Relaxed point defects in SiCd2Te4 (I-4)

Each is one defect in a periodic cell, named by the atoms that it adds and removes. Nearby atoms may have rearranged, and its site needn't be the most stable one. Unless it was free, the lattice is the bulk crystal's, which may come from another functional.

One Te vacancy (Cd18Si9Te35), relaxed in r2SCAN:
62
Lattice="0 0 12.2539 9.2371 9.2371 -18.3808 -9.2371 9.2371 18.3808" pbc="T T T"
Te 7.361 10.735 -13.874
Si 6.228 6.239 -12.169
Cd 6.161 9.265 -9.067
Te 4.281 7.657 -7.668
Te 4.294 13.898 -7.668
Cd 6.214 6.222 -6.083
Si 3.06 9.219 -6.091
Cd 6.081 12.379 -6.049
Te 4.581 10.457 -4.485
Te 7.629 8.046 -4.395
Cd 3.086 6.135 -3.069
Cd 3.063 12.36 -3.019
Te 1.259 4.541 -1.517
Te 4.904 7.698 -1.517
Te 1.239 10.777 -1.526
Te 1.198 17.244 -1.154
Si 0.031 6.118 0.085
Cd 3.09 9.26 0.069
Si 0.035 12.348 0.055
Si -0.03 0.414 0.489
Te 1.581 7.379 1.641
Te 4.657 11.111 1.606
Te 4.712 5.016 1.724
Te 1.585 13.553 1.656
Cd 0.104 2.414 2.473
Cd 0.015 9.257 3.099
Cd 0.004 15.42 3.099
Te 1.741 4.268 4.327
Te -1.841 7.685 4.564
Te 1.878 10.805 4.579
Te -1.844 13.88 4.626
Cd 0.071 5.985 5.945
Cd -0.018 0.08 6.139
Si -3.043 3.089 6.113
Si -3.004 9.247 6.193
Cd 0.05 12.361 6.168
Te 1.484 7.886 7.636
Te 1.563 1.853 7.731
Te -1.498 4.327 7.696
Te -1.44 10.479 7.756
Te 1.527 14.245 7.756
Te -1.469 16.716 7.787
Cd -3.054 6.176 9.206
Cd -2.974 12.317 9.288
Te -4.841 10.701 10.681
Te -1.145 13.939 10.727
Te -1.294 1.607 10.84
Te -1.186 7.67 10.754
Si -6.15 6.224 12.295
Cd -3.03 9.221 12.338
Te -4.618 13.543 13.771
Te -1.409 4.787 13.946
Te -4.594 7.396 13.918
Te -1.536 11.128 13.883
Cd -6.221 9.212 15.425
Te -4.217 10.753 16.79
Te -4.324 4.677 16.852
Cd -5.691 12.728 18.1
Cd -6.161 6.225 18.467
Te -4.607 8.092 20.03
Te -7.395 7.765 22.962
Si -6.149 12.258 24.447
